Relaxed structures from a DFT study of these cases:
- dichlorobis(cyclopentadienyl)hafnium adsorbed on a full inhibitor layer of butanethiol (bound by BuSH → C4H9S* + ½ H2; 5.7 per nm²) on bare Ru(0001)
- the reaction HfCp2Cl2 → Hf(C5H5)2Cl* + Cl* (HfCp2Cl2 = dichlorobis(cyclopentadienyl)hafnium) at a full inhibitor layer of butanethiol (bound by BuSH → C4H9S* + ½ H2; 5.7 per nm²) on bare Ru(0001)
- the reaction HfCp2Cl2 → C10H9Cl2Hf* + H* (by C-H scission; HfCp2Cl2 = dichlorobis(cyclopentadienyl)hafnium) at a full inhibitor layer of butanethiol (bound by BuSH → C4H9S* + ½ H2; 5.7 per nm²) on bare Ru(0001)
- the reaction [C4H9S]* + HfCp2Cl2 → Cl* + [C4H9S]Hf(C5H5)2Cl (HfCp2Cl2 = dichlorobis(cyclopentadienyl)hafnium) at a full inhibitor layer of butanethiol (bound by BuSH → C4H9S* + ½ H2; 5.7 per nm²) on bare Ru(0001)
- dichlorobis(cyclopentadienyl)hafnium adsorbed on a full inhibitor layer of butanethiol (bound by BuSH → C4H9S* + ½ H2; 5.7 per nm²), less one molecule per cell, on bare Ru(0001)
- the reaction HfCp2Cl2 → C10H9Cl2Hf* + H* (by C-H scission; HfCp2Cl2 = dichlorobis(cyclopentadienyl)hafnium) at a full inhibitor layer of butanethiol (bound by BuSH → C4H9S* + ½ H2; 5.7 per nm²), less one molecule per cell, on bare Ru(0001)
- the reaction HfCp2Cl2 → Hf(C5H5)2Cl* + Cl* (HfCp2Cl2 = dichlorobis(cyclopentadienyl)hafnium) at a full inhibitor layer of butanethiol (bound by BuSH → C4H9S* + ½ H2; 5.7 per nm²), less one molecule per cell, on bare Ru(0001)
- the reaction [C4H9S]* + HfCp2Cl2 → Cl* + [C4H9S]Hf(C5H5)2Cl (HfCp2Cl2 = dichlorobis(cyclopentadienyl)hafnium) at a full inhibitor layer of butanethiol (bound by BuSH → C4H9S* + ½ H2; 5.7 per nm²), less one molecule per cell, on bare Ru(0001)

They can include metastable forms and reference structures, such as a clean host or a free molecule. Learned potentials proposed many of the starting structures, and made any amorphous part.

A slab (C42Cl2H82HfRu100S8), relaxed in r2SCAN+rVV10 with the first 50 atoms held:
235
Lattice="13.485 0 0 -6.7425 11.6784 0 0 0 32.5" pbc="T T F"
Ru 0 1.557 6
Ru 2.697 1.557 6
Ru 5.394 1.557 6
Ru 8.091 1.557 6
Ru 10.788 1.557 6
Ru -1.349 3.893 6
Ru 1.348 3.893 6
Ru 4.045 3.893 6
Ru 6.742 3.893 6
Ru 9.439 3.893 6
Ru -2.697 6.229 6
Ru 0 6.229 6
Ru 2.697 6.229 6
Ru 5.394 6.229 6
Ru 8.091 6.229 6
Ru -4.046 8.564 6
Ru -1.349 8.564 6
Ru 1.348 8.564 6
Ru 4.045 8.564 6
Ru 6.742 8.564 6
Ru -5.394 10.9 6
Ru -2.697 10.9 6
Ru 0 10.9 6
Ru 2.697 10.9 6
Ru 5.394 10.9 6
Ru 1.348 0.779 8.126
Ru 4.045 0.779 8.126
Ru 6.742 0.779 8.126
Ru 9.439 0.779 8.126
Ru 12.136 0.779 8.126
Ru 0 3.114 8.126
Ru 2.697 3.114 8.126
Ru 5.394 3.114 8.126
Ru 8.091 3.114 8.126
Ru 10.788 3.114 8.126
Ru -1.349 5.45 8.126
Ru 1.348 5.45 8.126
Ru 4.045 5.45 8.126
Ru 6.742 5.45 8.126
Ru 9.439 5.45 8.126
Ru -2.697 7.786 8.126
Ru 0 7.786 8.126
Ru 2.697 7.786 8.126
Ru 5.394 7.786 8.126
Ru 8.091 7.786 8.126
Ru -4.046 10.121 8.126
Ru -1.349 10.121 8.126
Ru 1.348 10.121 8.126
Ru 4.045 10.121 8.126
Ru 6.742 10.121 8.126
Ru 0.016 1.557 10.241
Ru 5.387 1.553 10.242
Ru 8.082 1.556 10.243
Ru 10.79 1.553 10.244
Ru 1.354 3.888 10.248
Ru 6.736 3.9 10.245
Ru -2.699 6.234 10.232
Ru -0.01 6.222 10.235
Ru 5.404 6.236 10.234
Ru -4.046 8.568 10.233
Ru -1.347 8.552 10.243
Ru 4.053 8.56 10.237
Ru -2.704 10.902 10.244
Ru 2.693 10.906 10.238
Ru 5.397 10.899 10.25
Ru 2.692 1.568 10.266
Ru -1.36 3.892 10.257
Ru 4.038 3.894 10.255
Ru 9.439 3.894 10.259
Ru 2.699 6.238 10.271
Ru 8.093 6.23 10.253
Ru 1.357 8.557 10.261
Ru 6.737 8.568 10.268
Ru -5.385 10.904 10.257
Ru 0.001 10.906 10.25
Ru 1.344 0.772 12.32
Ru 4.04 0.772 12.307
Ru 6.766 0.777 12.322
Ru 9.405 0.751 12.303
Ru 12.127 0.784 12.301
Ru 5.399 3.101 12.311
Ru 10.782 3.11 12.315
Ru 0 3.153 12.317
Ru 8.073 3.162 12.311
Ru -1.349 5.439 12.321
Ru 4.051 5.43 12.312
Ru 9.414 5.424 12.333
Ru 1.339 5.473 12.292
Ru 6.734 5.474 12.275
Ru -2.699 7.756 12.308
Ru 0.006 7.8 12.318
Ru 2.7 7.771 12.336
Ru 5.403 7.779 12.332
Ru 8.066 7.773 12.323
Ru -4.024 10.131 12.317
Ru -1.348 10.106 12.306
Ru 1.343 10.121 12.315
Ru 4.045 10.114 12.306
Ru 6.759 10.166 12.309
Ru 2.687 3.157 12.352
S 10.722 1.445 14.015
S 5.359 1.513 14.041
S -4.029 8.511 14.014
S 4.168 8.638 14.091
S 0.026 9.31 14.063
S -0.238 4.572 14.171
S 3.562 4.341 14.301
S 8.607 4.362 14.298
Cl -6.218 11.514 14.42
H 6.303 4.716 15.027
H 7.208 6.242 14.957
H 1.952 6.02 15.117
H 11.357 3.592 15.261
C 7.258 5.193 15.272
H 5.641 9.811 15.544
H 3.547 1.642 15.557
C -1.205 4.028 15.645
C 2.774 5.448 15.552
C 4.579 1.311 15.701
H 5.828 8.061 15.705
C 5.099 8.873 15.684
H 4.131 11.441 15.662
C 10.799 0.848 15.752
H 3.58 6.146 15.8
C -3.873 8.289 15.841
C 0.177 8.797 15.831
H 4.58 0.232 15.873
H -0.311 7.82 15.892
H -2.803 8.179 16.036
H 1.249 8.667 16
H -0.604 3.243 16.115
H -2.105 5.912 16.085
H 9.118 7.339 16.064
H 8.696 0.794 16.154
H 11.737 1.231 16.163
H -5.52 9.585 16.285
H -3.97 10.378 16.287
H 9.434 2.358 16.432
H -1.491 9.988 16.409
H 1.456 4.062 16.515
C 9.592 1.281 16.559
H 5.211 3.148 16.585
C -1.504 5.157 16.605
C -4.477 9.455 16.591
H 0.058 10.769 16.68
H 6.335 1.822 16.842
C 5.27 2.077 16.807
C 2.34 4.657 16.769
C 7.567 5.078 16.756
H 3.402 9.584 16.811
C -0.469 9.81 16.758
H 8.577 5.461 16.949
H -0.575 5.645 16.922
C 4.24 8.886 16.931
H 3.123 3.94 17.042
H 7.581 4.021 17.05
H 3.798 7.897 17.09
H 6.522 6.878 17.249
H 10.279 4.2 17.5
H 5.566 5.43 17.475
C 6.572 5.847 17.616
H 1.361 6.353 17.669
C -2.255 4.633 17.827
C 9.77 0.954 18.039
H 3.523 1.854 18.04
C 2.046 5.552 17.969
H 6.024 8.729 18.125
C -4.407 9.291 18.104
H 5.344 10.34 18.062
C 4.612 1.783 18.157
C -0.506 9.342 18.213
C 5.077 9.28 18.15
H 3.188 11.554 18.159
H -1.69 3.807 18.273
H 2.973 6.047 18.282
H -1.006 8.367 18.26
H 1.515 8.543 18.345
H 4.819 0.743 18.437
H 10.682 1.436 18.41
H -3.068 6.546 18.446
H 8.454 8.443 18.407
H -3.384 9.044 18.41
H -5.839 10.879 18.436
H 7.657 0.927 18.54
H -4.161 11.375 18.627
H 8.449 2.482 18.808
H 0.504 4.319 18.848
H -1.133 10.034 18.787
H 1.363 10.228 18.836
C -4.864 10.559 18.813
C 8.584 1.399 18.88
C -2.505 5.71 18.872
C 0.868 9.254 18.86
H 4.797 3.756 19.027
C 1.455 4.775 19.136
C 6.946 5.857 19.091
H 7.918 6.334 19.24
C 5.069 2.724 19.262
H -1.562 6.112 19.254
H 0.381 1.893 19.404
H 6.153 2.688 19.38
H 2.128 3.97 19.446
H 7.017 4.843 19.49
H 4.036 7.982 19.537
C 4.38 9.019 19.478
H 3.507 9.662 19.607
H -3.074 5.324 19.721
H 6.211 6.4 19.691
H 8.722 1.15 19.935
H 0.8 8.941 19.905
H -4.946 10.421 19.893
H 1.272 5.414 20.003
C -0.439 1.734 20.086
H 6.1 11.188 20.111
H 4.622 2.469 20.224
H 5.048 9.191 20.325
C 12.512 0.471 20.465
H 2.383 1.438 20.455
H -1.032 3.817 20.664
C -1.171 2.752 20.766
C 11.409 0.716 21.324
C 2.255 1.499 21.524
C 11.285 2.105 21.504
H 4.069 11.64 21.813
H 2.157 3.701 21.902
H 10.577 2.592 22.158
H -4.452 11.027 22.151
C 2.128 2.693 22.285
C 2.174 0.389 22.413
Hf 0.006 1.477 22.465
C 2.027 2.319 23.649
C 2.059 0.915 23.731
H 1.884 2.994 24.48
H 1.942 0.336 24.634
Cl 12.35 1.289 24.55

A slab (C32H72Ru100S8), relaxed in r2SCAN+rVV10 with the first 50 atoms held:
212
Lattice="13.485 0 0 -6.7425 11.6784 0 0 0 27.5" pbc="T T F"
Ru 0 1.557 6
Ru 2.697 1.557 6
Ru 5.394 1.557 6
Ru 8.091 1.557 6
Ru 10.788 1.557 6
Ru -1.349 3.893 6
Ru 1.348 3.893 6
Ru 4.045 3.893 6
Ru 6.742 3.893 6
Ru 9.439 3.893 6
Ru -2.697 6.229 6
Ru 0 6.229 6
Ru 2.697 6.229 6
Ru 5.394 6.229 6
Ru 8.091 6.229 6
Ru -4.046 8.564 6
Ru -1.349 8.564 6
Ru 1.348 8.564 6
Ru 4.045 8.564 6
Ru 6.742 8.564 6
Ru -5.394 10.9 6
Ru -2.697 10.9 6
Ru 0 10.9 6
Ru 2.697 10.9 6
Ru 5.394 10.9 6
Ru 1.348 0.779 8.126
Ru 4.045 0.779 8.126
Ru 6.742 0.779 8.126
Ru 9.439 0.779 8.126
Ru 12.136 0.779 8.126
Ru 0 3.114 8.126
Ru 2.697 3.114 8.126
Ru 5.394 3.114 8.126
Ru 8.091 3.114 8.126
Ru 10.788 3.114 8.126
Ru -1.349 5.45 8.126
Ru 1.348 5.45 8.126
Ru 4.045 5.45 8.126
Ru 6.742 5.45 8.126
Ru 9.439 5.45 8.126
Ru -2.697 7.786 8.126
Ru 0 7.786 8.126
Ru 2.697 7.786 8.126
Ru 5.394 7.786 8.126
Ru 8.091 7.786 8.126
Ru -4.046 10.121 8.126
Ru -1.349 10.121 8.126
Ru 1.348 10.121 8.126
Ru 4.045 10.121 8.126
Ru 6.742 10.121 8.126
Ru 0.014 1.552 10.247
Ru 5.387 1.556 10.241
Ru 8.087 1.555 10.244
Ru 10.79 1.558 10.229
Ru 6.737 3.9 10.245
Ru -2.699 6.239 10.239
Ru -0.009 6.223 10.236
Ru 5.404 6.234 10.231
Ru -4.045 8.571 10.235
Ru 4.053 8.563 10.237
Ru -2.703 10.904 10.246
Ru 2.699 10.909 10.237
Ru 2.687 1.562 10.262
Ru -1.358 3.889 10.258
Ru 1.354 3.888 10.253
Ru 4.04 3.891 10.253
Ru 9.444 3.894 10.26
Ru 2.7 6.236 10.27
Ru 8.095 6.23 10.251
Ru -1.355 8.554 10.257
Ru 1.36 8.559 10.261
Ru 6.743 8.563 10.254
Ru -5.389 10.908 10.254
Ru 0.002 10.905 10.251
Ru 5.395 10.903 10.254
Ru 9.422 0.75 12.309
Ru 12.194 0.746 12.337
Ru 1.346 0.774 12.307
Ru 4.022 0.768 12.326
Ru 6.779 0.778 12.32
Ru 0.009 3.135 12.332
Ru 5.401 3.104 12.311
Ru 10.79 3.102 12.32
Ru 8.081 3.161 12.311
Ru -1.344 5.442 12.32
Ru 4.05 5.43 12.31
Ru 9.42 5.421 12.327
Ru 1.341 5.473 12.293
Ru 6.737 5.475 12.274
Ru -2.697 7.762 12.331
Ru 0.012 7.8 12.319
Ru 2.701 7.77 12.328
Ru 5.405 7.783 12.326
Ru 8.062 7.783 12.326
Ru -1.347 10.11 12.312
Ru 1.348 10.123 12.315
Ru 4.054 10.11 12.31
Ru -4.051 10.155 12.333
Ru 6.753 10.16 12.285
Ru 2.684 3.145 12.362
S 10.783 1.442 13.996
S 5.377 1.525 14.03
S -4.082 8.59 14.029
S 4.222 8.661 14.117
S 0.035 9.314 14.057
S -0.241 4.575 14.171
S 3.549 4.355 14.302
S 8.604 4.372 14.287
H 7.019 6.184 14.761
H 6.323 4.582 15.087
H 1.935 6.032 15.116
C 7.217 5.199 15.206
H 11.309 3.694 15.272
H -4.179 11.174 15.263
H 5.585 10.12 15.43
H -5.774 10.524 15.489
H 3.66 1.762 15.621
C 2.76 5.465 15.552
H 6.077 8.434 15.621
C 5.218 9.11 15.626
C 4.693 1.428 15.738
C -1.251 4.131 15.652
H 4.084 11.513 15.716
C 10.816 0.925 15.757
H 3.563 6.168 15.796
C 0.2 8.864 15.836
C -4.205 9.108 15.811
H -0.356 7.93 15.949
C -4.764 10.512 15.913
H 4.694 0.362 15.975
H -2.109 6.064 15.959
H 1.265 8.665 15.986
H 8.717 1.008 16.172
H 11.772 1.278 16.151
H -0.677 3.364 16.184
H -3.188 9.031 16.208
H 8.651 8.365 16.311
H 9.554 2.523 16.448
H -1.36 10.199 16.377
H 1.439 4.087 16.523
C -1.537 5.325 16.536
C 9.646 1.438 16.567
H 5.281 3.307 16.556
H 0.244 10.87 16.617
H 1.676 1.448 16.705
C 7.608 5.343 16.667
H 8.535 5.925 16.738
C -0.353 9.956 16.732
H 6.496 2.053 16.753
C 5.418 2.246 16.785
C 2.326 4.68 16.773
H -0.597 5.804 16.834
H 3.521 9.632 16.843
C 4.43 9.023 16.917
H 3.108 3.96 17.048
H 6.266 6.971 17.044
H 0.184 0.603 17.092
H 7.832 4.352 17.082
H 4.093 7.992 17.075
C -4.789 11.063 17.335
C 1.228 0.725 17.392
H 10.212 4.476 17.471
H 5.607 5.407 17.452
C 6.52 6.01 17.499
H 1.341 6.372 17.669
H -3.761 11.174 17.702
C -2.318 4.912 17.781
C 9.829 1.081 18.039
C 2.035 5.579 17.971
H -5.279 10.35 18.008
H 5.525 10.537 17.987
H 3.764 1.877 18.111
H 6.221 8.935 18.102
C 5.269 9.478 18.11
H 3.192 11.673 18.134
C 4.857 1.928 18.173
H -3.083 6.892 18.228
C -0.426 9.545 18.201
H -1.773 4.117 18.303
H 2.961 6.087 18.27
H -0.997 8.614 18.28
H 1.241 1.157 18.396
H 10.775 1.508 18.394
H 1.535 8.608 18.363
H 5.186 0.925 18.469
H 7.732 1.142 18.587
C -2.559 6.074 18.733
H -0.999 10.301 18.749
H 1.501 10.315 18.799
C 8.684 1.57 18.912
H 8.594 2.659 18.852
H 0.521 4.325 18.875
C 6.944 6.225 18.945
C 0.939 9.38 18.854
H 4.821 3.924 19.014
H 7.805 6.896 19
H -1.612 6.47 19.108
C 5.249 2.943 19.236
C 1.461 4.808 19.151
H 6.332 3.063 19.289
H 7.233 5.281 19.414
C 4.574 9.263 19.447
H 2.151 4.024 19.476
H 6.142 6.661 19.544
H 3.667 9.864 19.526
H -3.161 5.775 19.594
H 4.282 8.217 19.571
H 0.85 9.107 19.908
H 8.829 1.304 19.961
H 1.265 5.459 20.006
H 4.896 2.643 20.225
H 5.226 9.53 20.282

A slab (C42Cl2H82HfRu100S8, net moment 1 μB), relaxed in r2SCAN+rVV10 with the first 50 atoms held:
235
Lattice="13.485 0 0 -6.7425 11.6784 0 0 0 32.5" pbc="T T F"
Ru 0 1.557 6
Ru 2.697 1.557 6
Ru 5.394 1.557 6
Ru 8.091 1.557 6
Ru 10.788 1.557 6
Ru -1.349 3.893 6
Ru 1.348 3.893 6
Ru 4.045 3.893 6
Ru 6.742 3.893 6
Ru 9.439 3.893 6
Ru -2.697 6.229 6
Ru 0 6.229 6
Ru 2.697 6.229 6
Ru 5.394 6.229 6
Ru 8.091 6.229 6
Ru -4.046 8.564 6
Ru -1.349 8.564 6
Ru 1.348 8.564 6
Ru 4.045 8.564 6
Ru 6.742 8.564 6
Ru -5.394 10.9 6
Ru -2.697 10.9 6
Ru 0 10.9 6
Ru 2.697 10.9 6
Ru 5.394 10.9 6
Ru 1.348 0.779 8.126
Ru 4.045 0.779 8.126
Ru 6.742 0.779 8.126
Ru 9.439 0.779 8.126
Ru 12.136 0.779 8.126
Ru 0 3.114 8.126
Ru 2.697 3.114 8.126
Ru 5.394 3.114 8.126
Ru 8.091 3.114 8.126
Ru 10.788 3.114 8.126
Ru -1.349 5.45 8.126
Ru 1.348 5.45 8.126
Ru 4.045 5.45 8.126
Ru 6.742 5.45 8.126
Ru 9.439 5.45 8.126
Ru -2.697 7.786 8.126
Ru 0 7.786 8.126
Ru 2.697 7.786 8.126
Ru 5.394 7.786 8.126
Ru 8.091 7.786 8.126
Ru -4.046 10.121 8.126
Ru -1.349 10.121 8.126
Ru 1.348 10.121 8.126
Ru 4.045 10.121 8.126
Ru 6.742 10.121 8.126
Ru 0.016 1.556 10.24
Ru 5.387 1.553 10.242
Ru 8.082 1.556 10.243
Ru 10.79 1.553 10.243
Ru 1.354 3.887 10.249
Ru 6.735 3.899 10.245
Ru -2.698 6.233 10.232
Ru -0.01 6.222 10.235
Ru 5.403 6.236 10.234
Ru -4.046 8.568 10.233
Ru -1.347 8.551 10.242
Ru 4.053 8.561 10.238
Ru -2.704 10.902 10.244
Ru 2.694 10.906 10.239
Ru 5.398 10.898 10.249
Ru 2.692 1.568 10.267
Ru -1.36 3.892 10.257
Ru 4.038 3.894 10.255
Ru 9.439 3.894 10.259
Ru 2.699 6.238 10.271
Ru 8.094 6.23 10.253
Ru 1.358 8.557 10.262
Ru 6.737 8.569 10.268
Ru -5.385 10.904 10.258
Ru 0.002 10.906 10.25
Ru 1.344 0.773 12.32
Ru 4.04 0.77 12.307
Ru 6.767 0.778 12.322
Ru 9.405 0.751 12.303
Ru 12.127 0.784 12.299
Ru 5.399 3.101 12.311
Ru 10.781 3.11 12.315
Ru -0.001 3.152 12.318
Ru 8.073 3.162 12.31
Ru -1.349 5.439 12.322
Ru 4.052 5.429 12.312
Ru 9.414 5.424 12.334
Ru 1.339 5.473 12.292
Ru 6.734 5.474 12.275
Ru -2.699 7.756 12.308
Ru 0.006 7.8 12.318
Ru 2.7 7.77 12.336
Ru 5.404 7.779 12.332
Ru 8.066 7.774 12.324
Ru -4.024 10.131 12.319
Ru -1.347 10.105 12.305
Ru 1.343 10.121 12.316
Ru 4.046 10.114 12.306
Ru 6.759 10.166 12.31
Ru 2.687 3.157 12.353
S 10.723 1.444 14.015
S 5.358 1.513 14.041
S -4.028 8.51 14.014
S 4.166 8.639 14.09
S 0.027 9.31 14.064
S -0.236 4.573 14.17
S 3.562 4.343 14.302
S 8.605 4.363 14.297
Cl -6.218 11.515 14.422
H 6.3 4.72 15.026
H 7.208 6.244 14.958
H 1.953 6.022 15.12
H 11.358 3.593 15.259
C 7.256 5.195 15.271
H 5.641 9.808 15.542
H 3.546 1.643 15.556
C -1.203 4.029 15.644
C 2.774 5.449 15.554
C 4.578 1.31 15.7
H 5.823 8.058 15.705
C 5.096 8.871 15.683
H 4.134 11.441 15.664
C 10.8 0.848 15.752
H 3.581 6.146 15.802
C -3.872 8.288 15.841
C 0.178 8.796 15.831
H 4.578 0.232 15.871
H -0.311 7.819 15.891
H -2.802 8.181 16.036
H 1.249 8.666 16.001
H -0.602 3.244 16.114
H -2.103 5.913 16.084
H 9.122 7.337 16.063
H 8.696 0.792 16.153
H 11.736 1.233 16.165
H -5.522 9.579 16.286
H -3.975 10.377 16.288
H 9.432 2.358 16.431
H -1.491 9.987 16.409
H 1.456 4.062 16.515
C 9.592 1.281 16.558
H 5.21 3.146 16.586
C -1.503 5.157 16.604
C -4.479 9.452 16.591
H 0.058 10.769 16.681
H 6.333 1.819 16.842
C 5.269 2.074 16.808
C 2.34 4.657 16.77
C 7.565 5.077 16.756
H 3.4 9.587 16.809
C -0.468 9.809 16.759
H 8.575 5.459 16.949
H -0.574 5.645 16.922
C 4.237 8.887 16.93
H 3.123 3.94 17.042
H 7.578 4.02 17.048
H 3.793 7.899 17.089
H 6.521 6.876 17.251
H 10.28 4.2 17.498
H 5.564 5.429 17.475
C 6.57 5.846 17.616
H 1.362 6.353 17.671
C -2.255 4.634 17.825
C 9.77 0.955 18.038
H 3.521 1.852 18.04
C 2.047 5.55 17.971
H 6.02 8.727 18.125
C -4.407 9.287 18.104
C 5.074 9.28 18.149
H 5.343 10.339 18.062
C 4.61 1.78 18.156
C -0.506 9.341 18.214
H 3.189 11.555 18.158
H -1.69 3.808 18.272
H 2.974 6.045 18.284
H -1.005 8.365 18.26
H 1.516 8.543 18.346
H 4.816 0.739 18.435
H 10.68 1.437 18.41
H -3.07 6.546 18.445
H 8.456 8.437 18.407
H -3.383 9.041 18.408
H -5.842 10.87 18.442
H 7.657 0.925 18.54
H -4.165 11.371 18.628
H 8.447 2.481 18.808
H 0.503 4.319 18.848
H -1.134 10.032 18.787
H 1.362 10.228 18.838
C -4.866 10.553 18.816
C 8.583 1.398 18.88
C -2.506 5.71 18.87
C 0.867 9.254 18.861
H 4.797 3.752 19.029
C 1.454 4.774 19.137
C 6.944 5.852 19.092
H 7.916 6.329 19.242
C 5.068 2.719 19.263
H -1.563 6.113 19.253
H 0.378 1.892 19.408
H 6.152 2.681 19.382
H 2.127 3.968 19.447
H 7.015 4.837 19.488
H 4.029 7.984 19.535
C 4.375 9.02 19.477
H 3.505 9.665 19.606
H 10.41 5.323 19.719
H 6.209 6.394 19.693
H 8.722 1.149 19.934
H 0.8 8.94 19.905
H -4.943 10.413 19.896
H 1.272 5.413 20.005
C -0.446 1.735 20.086
H 6.097 11.192 20.118
H 4.619 2.463 20.225
H 5.044 9.189 20.324
C 12.503 0.476 20.464
H 2.392 1.414 20.468
H -1.031 3.816 20.667
C -1.178 2.751 20.76
C 11.406 0.719 21.328
C 2.268 1.482 21.536
C 11.283 2.11 21.507
H 4.066 11.643 21.818
H 2.17 3.685 21.902
H 10.577 2.599 22.16
H -4.454 11.016 22.174
C 2.145 2.679 22.291
C 2.189 0.38 22.431
Hf 0.005 1.476 22.48
C 2.067 0.91 23.744
C 2.037 2.314 23.656
H 1.896 2.994 24.483
H 1.95 0.334 24.648
Cl 12.349 1.271 24.563

A slab (C32H72Ru100S8), relaxed in r2SCAN+rVV10 with the first 50 atoms held:
212
Lattice="13.485 0 0 -6.7425 11.6784 0 0 0 27.5" pbc="T T F"
Ru 0 1.557 6
Ru 2.697 1.557 6
Ru 5.394 1.557 6
Ru 8.091 1.557 6
Ru 10.788 1.557 6
Ru -1.349 3.893 6
Ru 1.348 3.893 6
Ru 4.045 3.893 6
Ru 6.742 3.893 6
Ru 9.439 3.893 6
Ru -2.697 6.229 6
Ru 0 6.229 6
Ru 2.697 6.229 6
Ru 5.394 6.229 6
Ru 8.091 6.229 6
Ru -4.046 8.564 6
Ru -1.349 8.564 6
Ru 1.348 8.564 6
Ru 4.045 8.564 6
Ru 6.742 8.564 6
Ru -5.394 10.9 6
Ru -2.697 10.9 6
Ru 0 10.9 6
Ru 2.697 10.9 6
Ru 5.394 10.9 6
Ru 1.348 0.779 8.126
Ru 4.045 0.779 8.126
Ru 6.742 0.779 8.126
Ru 9.439 0.779 8.126
Ru 12.136 0.779 8.126
Ru 0 3.114 8.126
Ru 2.697 3.114 8.126
Ru 5.394 3.114 8.126
Ru 8.091 3.114 8.126
Ru 10.788 3.114 8.126
Ru -1.349 5.45 8.126
Ru 1.348 5.45 8.126
Ru 4.045 5.45 8.126
Ru 6.742 5.45 8.126
Ru 9.439 5.45 8.126
Ru -2.697 7.786 8.126
Ru 0 7.786 8.126
Ru 2.697 7.786 8.126
Ru 5.394 7.786 8.126
Ru 8.091 7.786 8.126
Ru -4.046 10.121 8.126
Ru -1.349 10.121 8.126
Ru 1.348 10.121 8.126
Ru 4.045 10.121 8.126
Ru 6.742 10.121 8.126
Ru 8.098 1.55 10.23
Ru 5.39 1.559 10.242
Ru 10.791 1.555 10.229
Ru 6.729 3.899 10.246
Ru -2.698 6.238 10.243
Ru -0.002 6.224 10.236
Ru 5.398 6.237 10.229
Ru 8.086 6.235 10.243
Ru -4.046 8.57 10.233
Ru 4.054 8.569 10.24
Ru 6.742 8.563 10.24
Ru 0.009 10.903 10.246
Ru 2.705 10.908 10.24
Ru 0.013 1.55 10.259
Ru 2.681 1.561 10.255
Ru -1.352 3.885 10.256
Ru 1.359 3.89 10.261
Ru 4.044 3.892 10.255
Ru 9.452 3.889 10.25
Ru 2.696 6.232 10.265
Ru -1.35 8.552 10.256
Ru 1.359 8.558 10.264
Ru -5.387 10.911 10.258
Ru -2.7 10.899 10.252
Ru 5.395 10.905 10.262
Ru 1.345 0.777 12.311
Ru 4.025 0.762 12.308
Ru 6.794 0.766 12.301
Ru 9.44 0.767 12.31
Ru 0.004 3.118 12.333
Ru 5.4 3.083 12.333
Ru 10.79 3.114 12.326
Ru 8.089 3.161 12.283
Ru -1.324 5.44 12.294
Ru 4.049 5.436 12.309
Ru 9.465 5.422 12.31
Ru 1.321 5.49 12.323
Ru 6.746 5.457 12.317
Ru -2.688 7.762 12.323
Ru 0.008 7.816 12.326
Ru 2.708 7.764 12.331
Ru 5.403 7.787 12.308
Ru 8.072 7.801 12.31
Ru -1.347 10.114 12.299
Ru 1.347 10.117 12.319
Ru 4.059 10.113 12.327
Ru -4.055 10.161 12.343
Ru 6.754 10.155 12.285
Ru 12.188 0.747 12.353
Ru 2.696 3.136 12.359
S 5.408 1.397 14.024
S 10.771 1.473 14.037
S -4.082 8.562 14.01
S -0.089 4.655 14.141
S 8.052 4.668 14.081
S 4.184 8.612 14.108
S 0.086 9.313 14.112
S 3.684 4.228 14.251
H 3.07 0.105 15.322
H -1.651 6.057 15.32
H 2.917 1.838 15.391
H -2.087 4.346 15.421
C -1.265 5.057 15.537
H 2.504 5.984 15.468
H 5.926 7.795 15.54
H 1.566 8.114 15.538
H 5.9 9.568 15.457
C 5.284 8.676 15.612
C 10.397 0.813 15.724
H 6.703 3.545 15.67
C 7.743 3.878 15.721
C 2.829 4.97 15.713
C 0.592 8.573 15.728
H 4.021 11.462 15.691
H 9.306 0.788 15.798
C 4.896 1.12 15.786
H 8.395 3.002 15.758
C -4.479 8.492 15.803
C 3.389 0.987 15.892
H 1.946 4.353 15.89
H -0.136 7.783 15.932
H 8.169 9.183 15.935
H 8.65 7.473 15.979
H 5.423 0.213 16.096
H 5.28 1.968 16.36
H -2.935 9.842 16.443
H -2.489 8.148 16.53
H 12.107 1.746 16.619
H 1.376 10.369 16.601
H 4.622 5.603 16.726
C -3.315 8.848 16.703
C 11.038 1.626 16.827
H 10.606 2.635 16.836
H 9.01 5.229 16.803
H 7.308 5.68 16.8
H -5.701 11.564 16.802
H 0.902 1.634 16.883
C 7.992 4.825 16.876
C 3.78 4.918 16.897
C -0.607 4.98 16.9
H 0.255 5.656 16.934
C 4.522 8.718 16.917
C 0.647 9.588 16.85
H 3.846 9.581 16.933
H -0.326 10.083 16.948
H 4.218 3.914 16.956
H 3.889 7.827 16.995
H -0.216 3.97 17.072
C 2.887 0.901 17.329
C 1.368 0.768 17.362
H 3.35 0.051 17.843
H -2.013 6.336 17.801
H 3.192 1.798 17.881
H -2.419 4.648 18.013
C -1.579 5.352 18.016
H 6.129 9.648 18.007
H 6.125 7.899 18.095
H 1.977 8.424 18.075
C 5.468 8.779 18.114
C 10.845 0.969 18.19
C 7.809 4.139 18.227
C 3.108 5.235 18.229
H 2.675 6.242 18.198
C -3.744 8.811 18.169
C 1.013 8.93 18.178
H 4.586 11.663 18.177
H 9.776 0.783 18.35
H 8.474 3.268 18.28
H 6.787 3.749 18.298
H -4.561 9.529 18.315
H 0.984 0.689 18.382
H 2.263 4.551 18.375
H -4.166 7.824 18.395
H 0.28 8.145 18.395
H -2.164 10.094 18.912
H -1.814 8.373 19.057
C -2.608 9.12 19.133
H 1.831 10.684 19.146
H -1.03 2.027 19.176
C 11.398 1.801 19.337
H 4.94 5.772 19.255
C 1.074 9.919 19.332
H 10.867 2.753 19.426
C 4.077 5.115 19.397
C 8.091 5.075 19.394
C -0.919 5.368 19.388
H 9.122 5.438 19.363
H 7.434 5.949 19.362
H -0.095 6.086 19.416
C 4.732 8.852 19.445
H 4.456 4.093 19.481
H 4.122 9.757 19.506
H 0.117 10.428 19.466
H -0.507 4.388 19.637
H 4.062 7.998 19.572
H -1.628 5.641 20.173
H -2.952 9.137 20.169
H 11.309 1.28 20.293
H 3.61 5.377 20.348
H 5.426 8.859 20.288
H 1.325 9.425 20.272
H 7.939 4.58 20.355
